Relaxed point defects in Sr3Sc2Zn2As2O5 (I4/mmm)

Each is one defect in a periodic cell, named by the atoms that it adds and removes. Nearby atoms may have rearranged, and its site needn't be the most stable one. Unless it was free, the lattice is the bulk crystal's, which may come from another functional.

One Zn vacancy (As18O45Sc18Sr27Zn17, charge -1, atomic moments summing to 0.6 μB), relaxed in r2SCAN:
125
Lattice="12.3471 0 0 0 12.3471 0 6.1735 6.1735 13.6339" pbc="T T T"
O -0.001 0.079 0.001
O 12.343 4.032 0.002
Sr 2.045 10.274 0
Sr 10.31 10.276 0
Sr 2.051 2.057 0.081
Sr 10.301 2.06 0.08
Sc 4.125 4.112 1.977
Sc 8.226 4.113 1.977
Sc 12.348 4.11 1.99
Sc 4.136 8.23 1.974
Sc 8.214 8.231 1.975
Sc 12.349 8.23 1.971
Sc 4.125 12.349 1.977
Sc 8.224 12.347 1.977
Sc 12.349 12.351 1.989
O 4.109 2.057 2.235
O 8.243 2.056 2.227
O 12.348 2.057 2.25
O 2.062 4.106 2.208
O 6.176 4.102 2.244
O 10.288 4.106 2.21
O 4.114 6.17 2.224
O 8.236 6.17 2.222
O 12.35 6.172 2.154
O 2.066 8.229 2.185
O 10.285 8.231 2.183
O 4.114 10.291 2.219
O 8.235 10.29 2.227
O 12.35 10.289 2.153
O 2.062 12.354 2.206
O 6.175 12.358 2.246
O 10.288 12.35 2.208
O 6.174 8.229 2.287
Sr 6.176 2.057 3.738
Sr 2.059 6.17 3.711
Sr 6.176 6.162 3.725
Sr 10.292 6.171 3.711
Sr 2.058 10.292 3.713
Sr 6.175 10.298 3.726
Sr 10.29 10.29 3.711
Sr 2.049 2.06 3.761
Sr 10.299 2.055 3.759
As 4.103 4.1 5.321
As 8.245 4.103 5.325
As 12.341 4.15 5.26
As 4.11 8.229 5.307
As 8.235 8.231 5.304
As 12.348 8.233 5.277
As 12.349 12.313 5.265
As 4.103 12.357 5.316
As 8.246 12.366 5.323
Zn 10.411 3.991 6.818
Zn 14.261 3.971 6.813
Zn 6.167 4.105 6.82
Zn 4.084 6.144 6.815
Zn 8.253 6.152 6.816
Zn 12.339 6.152 6.761
Zn 6.172 8.231 6.817
Zn 10.3 8.236 6.811
Zn 14.394 8.227 6.815
Zn 4.096 10.313 6.815
Zn 8.261 10.321 6.814
Zn 12.356 10.313 6.768
Zn 6.178 12.358 6.815
Zn 10.432 12.49 6.817
Zn 14.288 12.466 6.811
Zn 4.096 14.398 6.861
Zn 8.255 14.412 6.872
As 6.171 6.168 8.328
As 10.301 6.158 8.309
As 14.388 6.159 8.305
As 6.176 10.295 8.326
As 10.305 10.299 8.308
As 14.398 10.303 8.31
As 6.174 14.402 8.354
As 10.258 14.406 8.372
As 14.442 14.401 8.363
Sr 8.243 8.23 9.906
Sr 12.349 8.231 9.892
Sr 16.456 8.231 9.905
Sr 8.234 12.344 9.921
Sr 16.463 12.347 9.917
Sr 12.347 12.355 9.87
Sr 8.235 16.461 9.92
Sr 12.351 16.452 9.87
Sr 16.463 16.463 9.919
O 6.175 8.231 11.345
O 8.236 6.17 11.411
O 12.35 6.163 11.397
O 16.463 6.17 11.407
O 10.303 8.23 11.382
O 14.395 8.231 11.388
O 8.235 10.291 11.409
O 12.35 10.298 11.4
O 16.463 10.292 11.407
O 6.174 12.339 11.449
O 10.297 12.343 11.422
O 14.398 12.344 11.421
O 12.349 14.404 11.381
O 6.175 16.468 11.447
O 10.297 16.465 11.426
O 14.399 16.464 11.417
O 8.233 14.403 11.476
O 16.465 14.404 11.477
Sc 10.296 14.405 11.64
Sc 14.402 14.404 11.641
Sc 6.176 6.192 11.656
Sc 10.294 6.181 11.653
Sc 14.405 6.181 11.652
Sc 6.175 10.269 11.657
Sc 10.293 10.28 11.653
Sc 14.406 10.281 11.653
Sc 6.176 14.404 11.66
Sr 12.351 12.355 13.549
Sr 12.352 16.455 13.549
O 10.318 6.203 13.632
O 14.382 6.186 13.631
Sr 12.346 8.233 13.632
O 10.316 10.259 13.632
O 14.387 10.268 13.632
Sr 8.221 12.37 13.632
Sr 16.483 12.361 13.63
O 6.178 14.403 13.632
O 10.366 14.398 13.628
O 14.324 14.407 13.629

One Sc vacancy (As18O45Sc17Sr27Zn18, charge -3), loosely relaxed in r2SCAN:
125
Lattice="12.3471 0 0 0 12.3471 0 6.1735 6.1735 13.6339" pbc="T T T"
Sr 6.173 6.175 0.03
Sr 1.75 1.767 0.265
Sr 10.57 1.766 0.285
Sr 1.745 10.582 0.267
Sr 10.565 10.585 0.286
Sc 12.343 4.225 1.947
Sc 12.343 8.125 1.948
Sc 4.226 12.346 1.941
O 12.345 2.215 2.013
Sc 4.125 4.127 1.965
Sc 8.218 4.128 1.967
Sc 4.124 8.221 1.965
Sc 8.219 8.22 1.966
O 12.343 10.134 2.016
O 2.215 12.347 1.997
Sc 8.123 12.347 1.952
O 10.131 12.348 2.027
O 4.149 2.073 2.194
O 8.198 2.074 2.194
O 2.071 4.147 2.194
O 10.271 4.148 2.201
O 2.071 8.202 2.197
O 10.271 8.199 2.199
O 4.15 10.274 2.197
O 8.2 10.273 2.196
O 6.172 4.134 2.321
O 4.13 6.174 2.323
O 8.213 6.174 2.319
O 6.172 8.213 2.315
O 12.346 6.175 2.54
O 6.174 12.347 2.544
Sr 1.949 1.95 3.563
Sr 10.394 1.953 3.574
Sr 1.95 10.398 3.564
Sr 10.394 10.395 3.575
Sr 6.17 2.099 3.76
Sr 2.096 6.174 3.76
Sr 6.17 6.174 3.755
Sr 10.248 6.174 3.761
Sr 6.171 10.248 3.759
As 4.103 4.105 5.308
As 8.237 4.106 5.309
As 12.345 4.084 5.31
As 4.105 8.239 5.309
As 8.237 8.239 5.311
As 12.347 8.263 5.31
As 4.081 12.345 5.308
As 8.259 12.349 5.312
As 12.347 12.348 5.349
Zn 6.169 4.119 6.831
Zn 10.282 4.103 6.812
Zn 14.405 4.102 6.811
Zn 4.118 6.172 6.831
Zn 8.228 6.171 6.832
Zn 12.349 6.173 6.804
Zn 6.169 8.229 6.833
Zn 10.284 8.245 6.812
Zn 14.408 8.245 6.812
Zn 4.102 10.284 6.811
Zn 8.243 10.285 6.813
Zn 12.346 10.285 6.838
Zn 6.17 12.349 6.805
Zn 10.283 12.346 6.838
Zn 14.407 12.345 6.837
Zn 4.101 14.406 6.81
Zn 8.242 14.41 6.814
Zn 12.345 14.408 6.838
As 10.275 6.174 8.322
As 14.42 6.172 8.32
As 6.173 10.277 8.322
As 14.412 10.279 8.349
As 6.17 14.422 8.322
As 10.278 14.413 8.348
As 14.413 14.413 8.344
As 6.174 6.174 8.369
As 10.278 10.278 8.351
Sr 12.347 8.249 9.862
Sr 8.247 12.347 9.862
Sr 12.346 12.347 9.889
Sr 16.444 12.347 9.86
Sr 12.347 16.443 9.86
Sr 8.251 8.25 10.014
Sr 16.441 8.253 10.006
Sr 8.251 16.444 10.011
Sr 16.441 16.44 10.004
O 12.348 6.173 11.174
O 6.172 12.347 11.178
O 12.346 10.296 11.325
O 10.294 12.347 11.32
O 14.398 12.347 11.327
O 12.346 14.398 11.329
O 10.344 8.24 11.407
O 14.35 8.24 11.404
O 8.239 10.343 11.407
O 16.452 10.343 11.398
O 8.239 14.351 11.402
O 16.454 14.351 11.399
O 10.344 16.453 11.403
O 14.35 16.453 11.402
O 8.266 6.173 11.488
O 16.425 6.172 11.458
O 6.172 8.267 11.473
O 6.173 16.427 11.47
Sc 6.167 6.173 11.614
Sc 10.352 6.173 11.674
Sc 14.346 6.173 11.667
Sc 6.17 10.35 11.671
Sc 10.302 10.304 11.669
Sc 14.39 10.303 11.665
Sc 6.171 14.346 11.669
Sc 10.301 14.39 11.666
Sc 14.392 14.392 11.664
O 6.156 6.173 13.535
O 10.713 6.171 13.613
O 14.028 6.17 13.615
Sr 12.348 8.281 13.569
O 10.461 10.463 13.63
O 14.24 10.459 13.629
O 6.166 10.684 13.615
Sr 16.407 12.347 13.568
Sr 8.278 12.35 13.571
O 6.174 14.015 13.614
O 10.452 14.229 13.629
O 14.244 14.237 13.628
Sr 12.349 16.413 13.567

One interstitial O atom (As18O46Sc18Sr27Zn18, charge -2), relaxed in r2SCAN:
127
Lattice="12.3471 0 0 0 12.3471 0 6.1735 6.1735 13.6339" pbc="T T T"
O 0.205 0.054 0.009
O 3.927 0.072 0.007
O 8.175 0.224 0.01
Sr 10.188 2.031 0.015
Sr 6.359 2.118 0.006
O 8.337 3.85 0.006
O 0.144 4.026 0.006
O 3.89 4.124 0.007
Sr 10.467 6.104 0.002
Sr 2.036 6.167 0.012
Sr 5.97 6.151 0.008
O 8.225 6.945 0.009
O 3.808 8.157 0.008
O 0.301 8.307 0.01
O 8.269 9.451 0.009
Sr 2.105 10.323 0.007
Sr 10.467 10.343 0.016
Sr 6.115 10.434 0.01
Sc 8.242 8.209 1.635
Sc 4.087 4.113 1.987
Sc 12.381 4.095 1.995
Sc 8.255 4.171 1.974
Sc 4.082 8.238 1.967
O 6.164 8.229 2.037
O 10.316 8.234 2.046
Sc 12.4 8.25 1.973
Sc 8.236 12.327 1.993
Sc 4.095 12.383 1.987
Sc 12.388 12.373 1.995
O 6.168 4.124 2.089
O 12.387 6.178 2.135
O 10.313 12.368 2.126
O 10.323 4.134 2.204
O 4.105 6.176 2.233
O 4.097 10.303 2.153
O 12.367 10.31 2.219
O 6.156 12.358 2.175
O 4.103 2.076 2.288
O 8.236 2.072 2.34
O 12.368 2.061 2.305
O 2.059 4.115 2.356
O 2.066 8.244 2.419
O 2.068 12.364 2.359
O 8.249 6.145 2.545
O 8.228 10.343 2.505
Sr 6.188 2.074 3.707
Sr 10.287 2.074 3.722
Sr 6.196 6.223 3.703
Sr 10.296 6.225 3.707
Sr 6.19 10.255 3.692
Sr 10.275 10.254 3.695
Sr 2.065 2.069 3.792
Sr 2.062 6.176 3.758
Sr 2.069 10.308 3.764
As 4.151 4.136 5.286
As 8.233 4.117 5.349
As 12.333 4.141 5.289
As 4.151 8.243 5.295
As 12.327 8.239 5.291
As 4.146 12.344 5.289
As 12.328 12.345 5.289
As 8.244 12.367 5.348
As 8.239 8.246 5.374
Zn 6.169 4.124 6.839
Zn 10.308 4.125 6.835
Zn 14.412 4.129 6.801
Zn 4.133 6.182 6.81
Zn 8.239 6.185 6.847
Zn 12.353 6.185 6.816
Zn 14.411 8.244 6.799
Zn 4.131 10.298 6.815
Zn 12.35 10.299 6.807
Zn 6.172 12.358 6.83
Zn 10.309 12.354 6.842
Zn 14.412 12.358 6.803
Zn 4.13 14.415 6.795
Zn 12.351 14.415 6.792
Zn 6.176 8.243 6.852
Zn 10.306 8.24 6.854
Zn 8.239 10.304 6.851
Zn 8.238 14.418 6.852
As 14.416 6.19 8.305
As 14.408 10.289 8.3
As 14.412 14.421 8.275
As 6.155 6.172 8.357
As 10.327 6.169 8.36
As 6.158 10.318 8.357
As 10.329 10.306 8.363
As 6.153 14.412 8.355
As 10.328 14.418 8.354
Sr 8.241 8.24 9.855
Sr 12.362 8.246 9.94
Sr 16.462 8.242 9.924
Sr 8.24 12.35 9.89
Sr 12.368 12.395 9.948
Sr 16.468 12.398 9.947
Sr 8.242 16.482 9.887
Sr 12.366 16.427 9.965
Sr 16.449 16.428 9.956
O 14.422 12.32 11.108
O 14.403 16.516 11.146
O 8.24 14.418 11.235
O 8.241 6.194 11.293
O 6.198 8.234 11.346
O 14.41 8.248 11.309
O 8.234 10.288 11.294
O 10.275 8.248 11.366
O 16.498 10.304 11.441
O 10.279 12.349 11.418
O 6.194 16.483 11.429
O 12.331 6.187 11.476
O 16.487 6.195 11.52
O 6.216 12.352 11.519
O 10.268 16.476 11.493
O 12.342 10.295 11.561
O 12.339 14.402 11.613
O 16.49 14.409 11.604
Sc 6.213 6.198 11.658
Sc 10.27 6.208 11.66
Sc 14.412 6.154 11.66
Sc 6.208 10.27 11.652
Sc 10.262 10.288 11.661
Sc 14.43 10.345 11.672
Sc 6.226 14.426 11.682
Sc 10.256 14.411 11.683
Sc 14.416 14.384 12.017
Sr 8.243 8.236 13.627

One interstitial As atom (As19O45Sc18Sr27Zn18, charge +1), loosely relaxed in r2SCAN:
127
Lattice="12.3471 0 0 0 12.3471 0 6.1735 6.1735 13.6339" pbc="T T T"
Sr 2.068 2.049 0.025
Sr 10.27 10.311 0.032
O 8.163 2.069 1.942
Sc 8.153 4.192 1.884
Sc 12.386 4.175 1.926
O 2.072 8.138 1.935
Sc 4.194 8.155 1.866
Sc 12.296 8.19 1.921
O 4.19 10.285 1.915
Sc 8.184 12.301 1.921
Sc 4.144 12.403 1.914
Sc 12.342 12.352 1.929
Sc 4.108 4.11 1.98
O 10.268 4.207 1.966
Sc 8.226 8.245 1.98
O 12.335 2.097 2.061
O 12.344 10.266 2.118
O 10.262 12.347 2.11
O 2.069 12.361 2.153
O 2.06 4.113 2.315
O 6.151 4.104 2.3
O 4.125 6.152 2.276
O 8.215 6.202 2.273
O 6.186 8.244 2.306
O 10.275 8.249 2.312
O 6.162 12.356 2.327
O 4.098 2.067 2.362
O 12.338 6.186 2.402
O 8.232 10.288 2.366
Sr 2.217 10.129 3.325
Sr 10.137 2.213 3.38
Sr 2.023 2.051 3.721
Sr 6.163 2.069 3.731
Sr 2.076 6.177 3.723
Sr 6.169 6.176 3.734
Sr 10.259 6.189 3.728
Sr 6.163 10.287 3.725
Sr 10.304 10.316 3.722
As 4.103 4.112 5.316
As 8.228 4.119 5.296
As 12.299 4.149 5.34
As 4.106 8.238 5.297
As 8.233 8.241 5.318
As 8.195 12.391 5.34
As 11.623 13.092 5.277
As 12.384 8.269 5.362
As 13.201 11.467 5.376
As 4.087 12.3 5.361
Zn 6.157 4.117 6.822
Zn 14.404 4.115 6.796
Zn 10.232 4.154 6.843
Zn 4.119 6.162 6.823
Zn 8.229 6.187 6.823
Zn 6.18 8.23 6.821
Zn 10.274 8.245 6.814
Zn 8.234 10.288 6.793
Zn 4.105 14.413 6.802
Zn 8.196 14.46 6.84
Zn 12.341 6.186 6.858
Zn 14.466 8.191 6.854
Zn 4.159 10.225 6.859
Zn 6.164 12.347 6.86
Zn 10.09 12.453 7.074
Zn 12.248 14.605 7.092
Zn 12.458 10.061 7.21
Zn 14.631 12.228 7.188
As 6.173 6.175 8.346
As 14.413 6.15 8.347
As 10.311 10.334 8.348
As 6.151 14.416 8.346
As 14.374 14.373 8.346
As 10.277 6.197 8.351
As 6.204 10.275 8.355
As 10.169 14.526 8.515
As 14.556 10.138 8.575
Sr 8.224 8.231 9.901
Sr 12.37 8.2 9.943
Sr 12.348 12.346 9.893
Sr 16.477 12.333 9.939
Sr 8.225 12.359 9.923
Sr 8.206 16.487 9.946
Sr 12.326 16.486 9.922
Sr 16.47 16.465 9.897
Sr 16.499 8.198 9.981
O 10.287 8.245 11.257
O 8.245 10.287 11.316
O 6.179 12.35 11.281
O 12.355 14.414 11.338
O 16.448 14.409 11.309
O 14.403 16.45 11.257
O 8.236 6.166 11.443
O 12.345 6.168 11.356
O 12.341 10.28 11.351
O 10.298 12.334 11.37
O 14.395 12.36 11.383
O 16.459 6.17 11.465
O 6.166 8.245 11.507
O 6.192 16.447 11.467
O 14.423 8.205 11.636
Sc 10.281 10.274 11.624
Sc 14.393 10.297 11.641
O 16.48 10.293 11.631
O 8.219 14.406 11.618
Sc 10.307 14.392 11.628
Sc 14.412 14.423 11.622
O 10.267 16.484 11.621
Sc 14.381 6.114 11.674
Sc 6.176 6.169 11.659
Sc 10.309 6.232 11.664
Sc 6.224 10.324 11.672
Sc 6.123 14.377 11.659
Sr 16.48 8.184 13.497
Sr 12.357 12.349 13.457
Sr 8.218 16.502 13.452
O 10.336 6.525 13.611
Sr 12.368 8.339 13.625
O 10.306 10.18 13.621
O 14.153 10.5 13.59
O 6.399 10.557 13.62
Sr 16.458 12.247 13.607
Sr 8.233 12.457 13.597
O 10.548 14.189 13.575
O 18.286 14.183 13.612
O 14.373 14.515 13.621
Sr 12.318 16.367 13.608
O 14.326 18.17 13.619
O 6.187 18.493 13.613

One interstitial As atom (As19O45Sc18Sr27Zn18, charge +3), loosely relaxed in r2SCAN:
127
Lattice="12.3471 0 0 0 12.3471 0 6.1735 6.1735 13.6339" pbc="T T T"
Sr 6.184 10.221 0
Sr 10.254 10.248 0.023
Sc 4.178 4.173 1.87
Sc 12.278 4.165 1.885
Sc 4.153 12.27 1.883
Sc 12.28 12.296 1.893
O 4.19 2.038 1.96
O 12.285 2.067 2.018
Sc 8.202 4.127 1.958
O 2.067 4.183 1.955
Sc 4.127 8.237 1.96
Sc 8.226 8.228 1.989
Sc 12.303 8.199 1.965
O 2.034 12.283 2.015
Sc 8.236 12.304 1.967
O 8.218 2.042 2.134
O 2.04 8.22 2.131
O 10.255 4.139 2.247
O 4.15 6.189 2.247
O 8.202 6.176 2.22
O 6.174 8.25 2.224
O 12.297 10.262 2.237
O 10.269 8.205 2.28
O 8.248 10.27 2.28
O 6.18 12.293 2.251
O 6.173 4.105 2.371
O 12.338 6.164 2.381
O 4.099 10.271 2.375
O 10.277 12.34 2.385
Sr 2.092 2.087 3.137
Sr 6.166 2.027 3.657
Sr 10.263 2.073 3.658
Sr 2.08 6.168 3.651
Sr 6.174 6.188 3.728
Sr 10.25 6.173 3.732
Sr 2.026 10.267 3.655
Sr 6.182 10.263 3.735
Sr 10.267 10.255 3.74
As 4.087 4.092 5.342
As 8.219 4.11 5.292
As 4.109 8.21 5.295
As 8.216 8.219 5.286
As 12.336 8.224 5.309
As 8.21 12.337 5.313
As 12.342 4.053 5.374
As 4.054 12.347 5.378
As 12.364 12.363 5.419
As 14.19 14.197 5.927
Zn 6.223 4.155 6.849
Zn 14.44 4.404 6.849
Zn 8.208 6.197 6.811
Zn 6.195 8.215 6.813
Zn 10.242 8.217 6.803
Zn 14.408 8.177 6.769
Zn 8.219 10.245 6.804
Zn 4.403 14.434 6.841
Zn 8.172 14.408 6.768
Zn 10.161 4.166 6.879
Zn 4.157 6.227 6.86
Zn 12.315 6.225 6.889
Zn 4.16 10.166 6.866
Zn 12.325 10.156 6.94
Zn 6.226 12.314 6.9
Zn 10.16 12.329 6.922
Zn 14.458 11.908 6.955
Zn 11.905 14.466 6.962
As 14.357 14.365 8.289
As 6.187 6.184 8.362
As 10.255 6.195 8.356
As 14.396 6.232 8.397
As 14.406 10.109 8.442
As 6.189 10.254 8.357
As 10.258 10.266 8.359
As 6.226 14.404 8.395
As 10.102 14.4 8.442
Sr 12.317 12.329 9.915
Sr 16.447 12.315 9.899
Sr 12.321 16.462 9.902
Sr 16.461 16.457 9.89
Sr 8.214 8.216 9.951
Sr 12.316 8.175 9.966
Sr 16.468 8.221 9.955
Sr 8.219 12.314 9.965
Sr 8.174 16.472 9.964
O 16.437 6.174 11.271
O 12.342 10.25 11.251
O 6.164 12.341 11.273
O 16.425 14.373 11.29
O 10.243 16.436 11.257
O 14.401 16.428 11.287
O 12.346 6.129 11.399
O 16.424 10.285 11.381
O 14.371 12.349 11.361
O 10.286 12.353 11.374
O 12.346 14.408 11.355
O 6.13 16.43 11.409
O 6.174 8.231 11.549
O 14.387 8.204 11.525
O 8.203 14.386 11.529
O 8.199 6.181 11.556
O 10.256 8.203 11.569
O 8.226 10.26 11.572
Sc 14.373 10.284 11.646
Sc 6.105 6.12 11.665
Sc 10.308 6.103 11.67
Sc 14.403 6.125 11.657
Sc 6.11 10.323 11.66
Sc 10.327 10.319 11.662
Sc 6.124 14.377 11.654
Sc 10.285 14.404 11.654
Sc 14.395 14.4 11.667
Sr 8.192 8.213 13.339
Sr 16.403 8.076 13.601
Sr 12.35 8.364 13.61
O 10.68 10.419 13.59
O 14.201 10.384 13.621
O 18.374 10.631 13.598
Sr 8.058 12.347 13.611
Sr 12.4 12.371 13.625
Sr 16.402 12.361 13.629
O 18.344 14.196 13.628
O 14.432 14.431 13.632
O 10.384 14.6 13.625
Sr 8.36 16.408 13.602
O 10.38 18.114 13.601
O 14.596 18.358 13.63
O 18.15 18.426 13.605

One interstitial As atom (As19O45Sc18Sr27Zn18, charge -1), relaxed in r2SCAN:
127
Lattice="12.3471 0 0 0 12.3471 0 6.1735 6.1735 13.6339" pbc="T T T"
O 4.378 4.117 0.018
O 7.965 4.119 0.018
O 12.349 5.168 0.03
Sr 6.171 6.187 0.042
O 4.308 8.234 0.008
O 8.038 8.231 0.007
O 12.343 8.228 0.007
Sr 6.173 10.277 0.034
O 12.347 11.292 0.03
O 4.379 12.343 0.017
O 7.964 12.345 0.017
As 12.347 2.058 0.133
Sr 6.174 2.063 0.163
Sc 12.348 4.255 1.789
Sc 12.347 12.207 1.788
Sc 4.152 4.171 2.022
Sc 8.195 4.17 2.02
Sc 4.158 8.233 2.001
Sc 8.188 8.232 2.001
Sc 12.346 8.235 2.004
Sc 4.154 12.293 2.021
Sc 8.193 12.294 2.019
O 2.086 8.231 2.111
O 10.259 8.231 2.114
O 4.159 2.058 2.155
O 8.189 2.059 2.155
O 12.347 2.058 2.243
O 2.076 4.162 2.164
O 10.271 4.162 2.163
O 4.158 6.19 2.246
O 8.188 6.19 2.246
O 4.16 10.274 2.249
O 8.187 10.275 2.244
O 2.077 12.301 2.161
O 10.27 12.3 2.161
O 6.173 4.119 2.403
O 6.173 8.23 2.369
O 6.173 12.346 2.406
O 12.347 6.228 2.525
O 12.346 10.238 2.53
Sr 2.014 2.058 3.618
Sr 10.329 2.057 3.616
Sr 2.062 10.291 3.748
Sr 10.283 10.289 3.749
Sr 6.172 2.06 3.801
Sr 2.06 6.172 3.75
Sr 6.174 6.189 3.814
Sr 10.286 6.174 3.752
Sr 6.175 10.273 3.813
As 4.088 4.11 5.295
As 8.257 4.111 5.294
As 4.088 8.231 5.298
As 8.255 8.232 5.297
As 4.088 12.351 5.297
As 8.256 12.352 5.297
As 12.347 4.102 5.351
As 12.349 8.235 5.372
As 12.347 12.367 5.35
Zn 6.173 4.119 6.806
Zn 10.283 4.112 6.838
Zn 14.407 4.112 6.839
Zn 4.11 6.175 6.82
Zn 8.236 6.179 6.819
Zn 6.171 8.23 6.809
Zn 4.109 10.282 6.822
Zn 8.233 10.282 6.822
Zn 6.171 12.345 6.809
Zn 10.282 12.352 6.839
Zn 14.408 12.353 6.84
Zn 4.104 14.404 6.808
Zn 8.243 14.406 6.809
Zn 12.346 6.175 6.856
Zn 10.276 8.232 6.856
Zn 14.418 8.231 6.863
Zn 12.346 10.295 6.856
Zn 12.344 14.408 6.853
As 6.171 6.187 8.307
As 6.171 10.273 8.31
As 6.173 14.405 8.299
As 10.256 6.178 8.362
As 14.435 6.176 8.363
As 10.258 10.287 8.363
As 14.434 10.288 8.366
As 10.254 14.406 8.364
As 14.438 14.406 8.363
Sr 12.346 12.367 9.839
Sr 12.346 16.446 9.837
Sr 12.347 8.233 9.893
Sr 8.223 12.327 9.925
Sr 16.469 12.327 9.925
Sr 8.222 16.486 9.92
Sr 16.468 16.485 9.922
Sr 16.517 8.232 10.048
Sr 8.177 8.233 10.053
O 12.345 6.143 11.223
O 12.345 10.324 11.226
O 6.173 12.38 11.175
O 6.172 16.434 11.17
O 12.345 14.407 11.268
O 6.169 8.231 11.42
O 10.311 12.362 11.414
O 14.378 12.362 11.411
O 14.377 16.45 11.416
O 10.311 16.45 11.414
O 10.32 8.232 11.471
O 14.372 8.232 11.467
O 8.257 14.409 11.55
O 16.433 14.409 11.547
O 8.252 6.139 11.556
Sc 10.345 6.127 11.647
Sc 14.345 6.128 11.645
O 16.439 6.139 11.554
O 8.252 10.324 11.552
Sc 10.345 10.339 11.648
Sc 14.346 10.339 11.647
O 16.44 10.325 11.552
Sc 6.172 14.408 11.643
Sc 10.336 14.406 11.647
Sc 14.354 14.405 11.645
Sc 6.172 6.092 11.927
Sc 6.172 10.372 11.926
Sr 8.969 8.23 13.618
Sr 15.723 8.231 13.614
Sr 8.284 12.51 13.614
Sr 16.412 12.506 13.61
Sr 8.294 16.316 13.613
Sr 16.401 16.313 13.61

One interstitial As atom (As19O45Sc18Sr27Zn18, charge -3), relaxed in r2SCAN:
127
Lattice="12.3471 0 0 0 12.3471 0 6.1735 6.1735 13.6339" pbc="T T T"
O 0.02 0.28 0
O 4.114 0.263 0
O 8.213 0.277 0
Sr 2.101 2.06 0.013
Sr 6.129 2.057 0.007
Sr 10.286 2.056 0.009
O 0.018 3.838 0.001
O 8.213 3.839 0.001
O 4.116 3.854 0
Sr 2.132 6.274 0.005
O 0.86 8.231 -0.001
O 4.115 8.232 -0.001
O 7.371 8.231 0.001
As 10.289 8.231 0.002
Sr 10.292 11.003 0
Sc 8.377 8.231 1.803
Sc 12.198 8.232 1.803
Sc 4.116 4.087 1.98
Sc 8.181 4.064 1.999
Sc 12.395 4.064 1.999
Sc 4.115 8.233 2.01
Sc 4.116 12.376 1.979
Sc 8.182 12.397 1.998
Sc 12.396 12.4 1.998
O 10.288 4.01 2.138
O 4.116 6.15 2.121
O 8.244 6.131 2.148
O 12.339 6.131 2.144
O 4.115 10.314 2.125
O 8.247 10.332 2.15
O 12.335 10.333 2.144
O 10.29 12.455 2.139
O 2.073 4.088 2.252
O 6.158 4.089 2.256
O 2.073 12.377 2.254
O 6.158 12.376 2.254
O 4.115 2.058 2.369
O 8.187 2.058 2.428
O 12.39 2.059 2.431
O 2.087 8.23 2.413
O 6.144 8.229 2.413
O 10.292 8.23 2.856
Sr 10.289 6.121 3.725
Sr 2.015 6.205 3.692
Sr 6.216 6.205 3.692
Sr 2.016 10.258 3.689
Sr 6.216 10.258 3.689
Sr 10.289 10.34 3.73
Sr 2.085 2.059 3.805
Sr 6.145 2.059 3.804
Sr 10.288 2.06 3.757
As 8.238 4.141 5.28
As 12.338 4.143 5.28
As 4.114 4.158 5.278
As 4.116 8.231 5.339
As 4.116 12.305 5.277
As 8.241 12.319 5.28
As 12.337 12.321 5.28
As 8.215 8.233 5.379
As 12.365 8.236 5.38
Zn 6.174 4.124 6.791
Zn 10.288 4.117 6.806
Zn 14.403 4.124 6.791
Zn 4.116 6.172 6.825
Zn 8.23 6.165 6.839
Zn 12.348 6.166 6.839
Zn 6.18 8.232 6.848
Zn 10.289 8.233 6.837
Zn 14.4 8.232 6.848
Zn 4.117 10.289 6.825
Zn 8.23 10.298 6.844
Zn 12.347 10.3 6.845
Zn 6.175 12.338 6.787
Zn 10.288 12.349 6.808
Zn 14.404 12.337 6.788
Zn 4.116 14.404 6.794
Zn 8.222 14.404 6.783
Zn 12.351 14.405 6.785
As 6.166 6.147 8.349
As 14.413 6.146 8.349
As 6.187 14.404 8.253
As 10.287 14.406 8.295
As 14.388 14.402 8.252
As 10.29 6.132 8.352
As 6.166 10.319 8.351
As 10.288 10.333 8.355
As 14.413 10.317 8.352
Sr 8.26 8.231 9.829
Sr 12.318 8.231 9.829
Sr 16.461 8.232 9.877
Sr 16.463 12.295 9.907
Sr 8.187 12.377 9.944
Sr 12.388 12.379 9.944
Sr 8.186 16.434 9.941
Sr 12.39 16.432 9.941
Sr 16.463 16.517 9.905
O 16.46 14.406 10.778
O 6.217 8.232 11.197
O 14.359 8.231 11.201
O 8.258 14.407 11.219
O 12.316 14.407 11.223
O 10.289 8.232 11.259
O 8.245 6.199 11.377
O 12.331 6.198 11.38
O 8.245 10.263 11.378
O 12.331 10.264 11.377
O 16.462 6.278 11.491
O 16.461 10.184 11.493
O 6.159 12.303 11.489
O 10.287 12.323 11.512
O 14.415 12.303 11.489
O 6.159 16.506 11.49
O 10.287 16.487 11.512
O 14.414 16.504 11.488
Sc 6.222 6.229 11.636
Sc 14.355 6.227 11.636
Sc 6.222 10.235 11.636
Sc 14.354 10.236 11.636
Sc 10.286 14.405 11.621
Sc 10.287 6.205 11.653
Sc 10.288 10.259 11.655
Sc 6.025 14.404 11.831
Sc 14.554 14.404 11.832
Sr 16.463 11.636 13.632
Sr 12.267 12.451 13.63
Sr 8.306 16.362 13.629
Sr 12.266 16.359 13.619
